Relaxed crystal structures

Pt3InAs5 (R3m), relaxed in r2SCAN+rVV10:
{"group": "R3m", "cell": {"a": 3.885, "c": 42.149}, "sites": [["Pt", "3a", 0, 0, 0], ["Pt", "3a", 0, 0, 0.1193], ["Pt", "3a", 0, 0, 0.5585], ["In", "3a", 0, 0, 0.4123], ["As", "3a", 0, 0, 0.2517], ["As", "3a", 0, 0, 0.3088], ["As", "3a", 0, 0, 0.6978], ["As", "3a", 0, 0, 0.8075], ["As", "3a", 0, 0, 0.8656]]}

Pt3InAs5 (P212121), relaxed in r2SCAN+rVV10:
{"group": "P2_12_12_1", "cell": {"a": 6.045, "b": 6.053, "c": 18.492}, "sites": [["Pt", "4a", 0.023, -0.0033, 0.0075], ["Pt", "4a", 0.0113, -0.0066, 0.3305], ["Pt", "4a", -0.0166, 0.0377, 0.6663], ["In", "4a", 0.3851, 0.3603, 0.1199], ["As", "4a", 0.3641, 0.3765, 0.4623], ["As", "4a", 0.3948, 0.3983, 0.7945], ["As", "4a", 0.6129, 0.5906, 0.2153], ["As", "4a", 0.5994, 0.6168, 0.5389], ["As", "4a", 0.6313, 0.6343, 0.8691]]}

Pt3InAs5 (Pca21), relaxed in r2SCAN+rVV10:
{"group": "Pca2_1", "cell": {"a": 6, "b": 18.73, "c": 6.008}, "sites": [["In", "4a", 0.3776, 0.0346, 0.26], ["Pt", "4a", 0.515, 0.1017, -0.1202], ["Pt", "4a", 0.0005, 0.2604, -0.1059], ["Pt", "4a", 0.5003, 0.4201, -0.1065], ["As", "4a", 0.6056, 0.1359, 0.4908], ["As", "4a", 0.1128, 0.221, 0.5135], ["As", "4a", 0.6154, 0.297, 0.7789], ["As", "4a", 0.3832, 0.3829, 0.2767], ["As", "4a", 0.6157, 0.457, 0.5097]]}

Pt3InAs5 (P21/c), relaxed in r2SCAN+rVV10:
{"group": "P2_1/c", "cell": {"a": 18.525, "b": 6.016, "c": 6.04, "beta": 87.35}, "sites": [["Pt", "2a", 0, 0, 0], ["In", "4e", 0.0578, 0.6193, 0.8695], ["Pt", "4e", 0.1785, 0.4953, 0.0405], ["As", "4e", 0.1326, 0.3831, 0.4199], ["As", "4e", 0.212, 0.6149, 0.6478], ["Pt", "4e", 0.3389, 0.0005, 0.0207], ["As", "4e", 0.3022, 0.3814, 0.1448], ["As", "4e", 0.3756, 0.6156, 0.8996], ["Pt", "2d", 0.5, 0.5, 0], ["As", "4e", 0.4629, 0.3836, 0.3885]]}

Pt3InAs5 (Pca21), relaxed in r2SCAN+rVV10:
{"group": "Pca2_1", "cell": {"a": 5.99, "b": 37.056, "c": 5.993}, "sites": [["In", "4a", 0.2511, 0.0028, 0.29], ["Pt", "4a", 0.5016, 0.0497, 0.0369], ["In", "4a", 0.5674, 0.0716, 0.5977], ["As", "4a", 0.1118, 0.1154, 0.573], ["Pt", "4a", 0.0078, 0.1372, -0.0517], ["As", "4a", 0.6191, 0.1539, 0.8336], ["As", "4a", 0.3814, 0.1989, 0.3239], ["Pt", "4a", 0.5004, 0.2171, -0.0584], ["As", "4a", 0.6153, 0.2358, 0.5577], ["As", "4a", 0.1162, 0.2792, 0.5564], ["Pt", "4a", 0, 0.298, -0.0595], ["As", "4a", 0.6163, 0.3167, 0.8241], ["As", "4a", 0.3838, 0.36, 0.3237], ["Pt", "4a", 0.4999, 0.3788, -0.06], ["As", "4a", 0.6162, 0.3975, 0.5562], ["As", "4a", 0.1162, 0.4408, 0.5562], ["Pt", "4a", 0, 0.4596, -0.06], ["As", "4a", 0.6161, 0.4783, 0.8237]]}

Pt3InAs5 (P-3), relaxed in r2SCAN+rVV10:
{"group": "P-3", "cell": {"a": 8.545, "c": 21.358}, "sites": [["In", "2c", 0, 0, 0.0771], ["In", "6g", 0.1172, 0.4006, 0.0242], ["Pt", "6g", 0.3463, 0.1751, 0.0976], ["Pt", "2d", "1/3", "2/3", 0.1006], ["As", "2d", "2/3", "1/3", 0.1176], ["As", "2d", "2/3", "1/3", 0.2329], ["As", "6g", 0.7441, 0.7585, 0.1959], ["As", "6g", 0.5867, 0.9138, 0.159], ["Pt", "6g", -0.0006, 0.4988, 0.259], ["Pt", "2c", 0, 0, 0.2586], ["As", "2d", "1/3", "2/3", 0.2825], ["As", "2d", "1/3", "2/3", 0.3955], ["As", "6g", 0.4102, 0.0899, 0.3582], ["As", "6g", 0.2566, 0.2441, 0.3201], ["Pt", "6g", 0.6667, 0.8332, 0.4196], ["Pt", "2d", "2/3", "1/3", 0.4199], ["As", "2c", 0, 0, 0.4435], ["As", "6g", 0.0767, 0.4226, 0.5189]]}

Pt3InAs5 (Iba2), relaxed in r2SCAN+rVV10:
{"group": "Iba2", "cell": {"a": 5.984, "b": 74.112, "c": 5.996}, "sites": [["In", "4a", 0, 0, 0.28], ["In", "4b", 0, 0.5, 0.2863], ["Pt", "8c", 0.2438, 0.0248, 0.029], ["In", "8c", 0.3146, 0.0357, 0.5897], ["As", "8c", 0.8629, 0.0577, 0.5667], ["Pt", "8c", 0.7572, 0.0687, -0.0585], ["As", "8c", 0.3684, 0.0769, 0.8267], ["As", "8c", 0.1318, 0.0995, 0.318], ["Pt", "8c", 0.2502, 0.1086, -0.0642], ["As", "8c", 0.3654, 0.1179, 0.5521], ["As", "8c", 0.8661, 0.1396, 0.5508], ["Pt", "8c", 0.7499, 0.149, -0.0652], ["As", "8c", 0.3661, 0.1583, 0.8182], ["As", "8c", 0.1339, 0.18, 0.318], ["Pt", "8c", 0.2499, 0.1894, -0.0656], ["As", "8c", 0.3661, 0.1988, 0.5507], ["As", "8c", 0.8661, 0.2204, 0.5507], ["Pt", "8c", 0.75, 0.2298, -0.0656], ["As", "8c", 0.366, 0.2392, 0.818]]}

Pt3In2As4 (Pca21), no spin, relaxed in r2SCAN+rVV10:
{"group": "Pca2_1", "cell": {"a": 5.988, "b": 19.068, "c": 6.006}, "sites": [["In", "4a", 0.251, 0.0054, 0.29], ["Pt", "4a", 0.5016, 0.0963, 0.0367], ["In", "4a", 0.568, 0.139, 0.6001], ["As", "4a", 0.112, 0.2239, 0.5737], ["Pt", "4a", 0.0077, 0.2664, -0.0515], ["As", "4a", 0.619, 0.2984, 0.8337], ["As", "4a", 0.3815, 0.3864, 0.3241], ["Pt", "4a", 0.5003, 0.4214, -0.0578], ["As", "4a", 0.6154, 0.4576, 0.5582]]}
